Relaxed structures from a DFT study of one Fe atom on free-standing monolayer 1H-WSe2 with two Se vacancies, one in each face and as close as they can be

They can include metastable forms and reference structures, such as a clean host or a free molecule. Learned potentials proposed many of the starting structures, and made any amorphous part.

A slab (FeSe52W27), relaxed in r2SCAN+rVV10:
80
Lattice="14.8463 8.5715 0 -14.8463 8.5715 0 0 0 17" pbc="T T F"
Se 1.592 2.795 6.734
Se -1.633 14.349 6.735
Se -1.59 2.743 6.773
Se 4.922 2.845 6.759
Se -6.617 5.707 6.766
Se -3.297 5.672 6.764
Se -0.012 5.693 6.759
Se 3.28 5.694 6.757
Se 6.59 5.714 6.758
Se 9.901 5.718 6.76
Se -11.681 8.585 6.774
Se -8.299 8.57 6.763
Se -4.967 8.559 6.763
Se -1.664 8.562 6.758
Se 1.639 8.57 6.758
Se 4.941 8.576 6.763
Se 8.276 8.573 6.764
Se 11.667 8.561 6.774
Se -6.612 11.422 6.758
Se -3.301 11.438 6.757
Se -0.013 11.44 6.758
Se 6.586 11.431 6.766
Se 9.912 11.409 6.767
Se 3.266 11.456 6.763
Se 4.9 14.302 6.771
Se 1.561 14.376 6.773
W 1.454 0.926 8.429
W -3.274 3.758 8.428
W 0.007 3.779 8.429
W 3.265 3.781 8.418
W 6.581 3.805 8.421
W -4.954 6.646 8.425
W -1.658 6.65 8.423
W -8.28 6.667 8.428
W 1.635 6.657 8.421
W 4.932 6.66 8.421
W 8.249 6.665 8.423
W -9.959 9.524 8.426
W -6.628 9.514 8.423
W -3.311 9.524 8.421
W -0.015 9.524 8.421
W 3.283 9.537 8.423
W 6.604 9.521 8.425
W 9.945 9.511 8.428
W -4.957 12.381 8.421
W -1.651 12.407 8.418
W 1.609 12.416 8.426
W 4.923 12.391 8.428
W 8.246 12.371 8.428
W -3.278 15.231 8.429
W 3.231 15.265 8.431
W -0.082 15.401 8.429
W 13.406 9.394 8.452
Se -1.594 2.753 10.093
Se 1.607 2.798 10.101
Se 4.925 2.854 10.083
Se -6.615 5.709 10.087
Se -3.297 5.678 10.086
Se -0.009 5.701 10.089
Se 3.281 5.695 10.082
Se 6.588 5.713 10.084
Se 9.896 5.712 10.089
Se -11.678 8.593 10.089
Se -8.294 8.573 10.088
Se -4.965 8.562 10.081
Se -1.664 8.564 10.084
Se 1.638 8.569 10.084
Se 4.939 8.573 10.081
Se 8.271 8.57 10.086
Se 11.656 8.559 10.093
Se -6.612 11.423 10.084
Se -3.301 11.437 10.082
Se -0.019 11.434 10.083
Se 3.265 11.45 10.088
Se 6.585 11.428 10.088
Se 9.909 11.411 10.088
Se -1.628 14.335 10.101
Se 4.905 14.3 10.088
Se 1.557 14.369 10.089
Fe 0.061 17.097 10.266

A slab (FeSe52W27), relaxed in r2SCAN+rVV10:
80
Lattice="14.8463 8.5715 0 -14.8463 8.5715 0 0 0 17" pbc="T T F"
Se -1.607 2.802 6.734
Se 1.623 14.351 6.733
Se 1.575 2.744 6.778
Se -4.936 2.85 6.759
Se 4.919 2.841 6.77
Se -9.914 5.722 6.761
Se -6.604 5.719 6.759
Se -3.294 5.7 6.757
Se -0.002 5.697 6.761
Se 3.283 5.675 6.766
Se 6.603 5.711 6.768
Se 9.933 5.736 6.773
Se -11.683 8.565 6.777
Se -8.291 8.578 6.766
Se -4.955 8.581 6.764
Se -1.653 8.575 6.759
Se 1.65 8.566 6.759
Se 4.953 8.562 6.764
Se 8.285 8.574 6.764
Se 11.667 8.591 6.774
Se -6.6 11.435 6.768
Se -0.001 11.445 6.759
Se 3.289 11.441 6.757
Se 6.599 11.425 6.759
Se -3.279 11.461 6.764
Se -1.574 14.382 6.774
W -1.471 0.935 8.429
W -6.595 3.81 8.422
W -3.28 3.787 8.418
W -0.021 3.783 8.43
W 3.259 3.761 8.431
W 6.587 3.804 8.43
W 4.94 6.65 8.426
W -8.263 6.669 8.424
W -4.946 6.665 8.422
W -1.65 6.661 8.422
W 1.644 6.654 8.425
W 8.266 6.671 8.429
W 11.602 6.699 8.432
W -9.96 9.514 8.43
W -6.618 9.526 8.426
W -3.296 9.542 8.424
W 0.001 9.528 8.422
W 3.298 9.528 8.422
W 6.615 9.518 8.424
W 9.945 9.529 8.427
W -4.936 12.396 8.429
W -1.622 12.421 8.427
W 1.639 12.411 8.418
W 4.944 12.385 8.422
W 3.266 15.234 8.43
W 0.075 15.403 8.429
W 1.423 0.821 8.456
Se -1.623 2.805 10.102
Se 1.58 2.756 10.095
Se 4.924 2.843 10.09
Se -4.938 2.859 10.083
Se -6.601 5.718 10.085
Se -3.295 5.7 10.083
Se -0.005 5.705 10.09
Se 3.283 5.682 10.088
Se 6.601 5.713 10.089
Se 9.929 5.733 10.089
Se -11.67 8.562 10.095
Se -8.285 8.574 10.088
Se -4.953 8.578 10.082
Se -1.651 8.574 10.085
Se 1.65 8.568 10.085
Se 4.951 8.566 10.082
Se 8.28 8.578 10.089
Se 11.664 8.598 10.091
Se -6.599 11.433 10.089
Se 0.006 11.438 10.083
Se 3.288 11.44 10.083
Se 6.599 11.427 10.085
Se -3.278 11.455 10.089
Se 1.618 14.336 10.102
Se 4.938 14.287 10.09
Se -1.569 14.376 10.091
Fe 14.751 8.516 10.267

A slab (FeSe52W27), relaxed in r2SCAN+rVV10:
80
Lattice="14.8463 8.5715 0 -14.8463 8.5715 0 0 0 17" pbc="T T F"
Se -11.622 8.571 6.733
Se 11.619 8.571 6.733
Se -1.606 2.752 6.771
Se 1.603 2.752 6.771
Se -4.936 2.858 6.757
Se 4.934 2.858 6.757
Se -9.914 5.733 6.758
Se -6.596 5.723 6.757
Se -3.284 5.689 6.762
Se -0.001 5.682 6.77
Se 3.281 5.689 6.761
Se 6.594 5.723 6.757
Se 9.911 5.733 6.758
Se -8.266 8.583 6.756
Se -4.94 8.58 6.762
Se -1.646 8.577 6.765
Se 1.643 8.577 6.765
Se 4.938 8.58 6.762
Se 8.264 8.583 6.756
Se -6.594 11.439 6.757
Se 6.592 11.439 6.757
Se -3.275 11.47 6.763
Se -0.001 11.469 6.766
Se 3.272 11.47 6.763
Se -1.591 14.412 6.772
Se 1.589 14.412 6.772
W -6.597 3.815 8.42
W -3.28 3.774 8.425
W -0.001 3.755 8.429
W 3.277 3.774 8.425
W 6.594 3.815 8.42
W -11.562 6.706 8.428
W -8.255 6.677 8.42
W -4.937 6.663 8.422
W -1.645 6.657 8.427
W 1.643 6.657 8.427
W 4.934 6.663 8.422
W 8.253 6.677 8.42
W 11.56 6.706 8.428
W -13.309 9.387 8.428
W 13.306 9.387 8.428
W -9.931 9.527 8.417
W -6.604 9.531 8.42
W -3.29 9.548 8.424
W -0.001 9.544 8.427
W 3.288 9.548 8.424
W 6.601 9.531 8.42
W 9.928 9.527 8.417
W -4.941 12.401 8.422
W -1.629 12.446 8.427
W 1.626 12.446 8.427
W 4.939 12.401 8.422
W -0.001 15.502 8.45
Se -1.614 2.751 10.088
Se 1.611 2.751 10.088
Se -4.945 2.856 10.082
Se 4.942 2.856 10.081
Se -9.906 5.731 10.088
Se -6.598 5.723 10.083
Se -3.289 5.691 10.087
Se -0.001 5.687 10.086
Se 3.286 5.691 10.087
Se 6.595 5.723 10.083
Se 9.903 5.731 10.088
Se -11.612 8.583 10.1
Se -8.265 8.583 10.081
Se -4.944 8.58 10.08
Se -1.648 8.578 10.086
Se 1.645 8.578 10.086
Se 4.941 8.58 10.08
Se 8.263 8.583 10.081
Se 11.609 8.583 10.1
Se -6.596 11.438 10.083
Se 6.594 11.438 10.083
Se -3.28 11.467 10.085
Se -0.001 11.465 10.087
Se 3.277 11.467 10.085
Se -1.598 14.404 10.091
Se 1.595 14.404 10.092
Fe 0 0.09 10.267
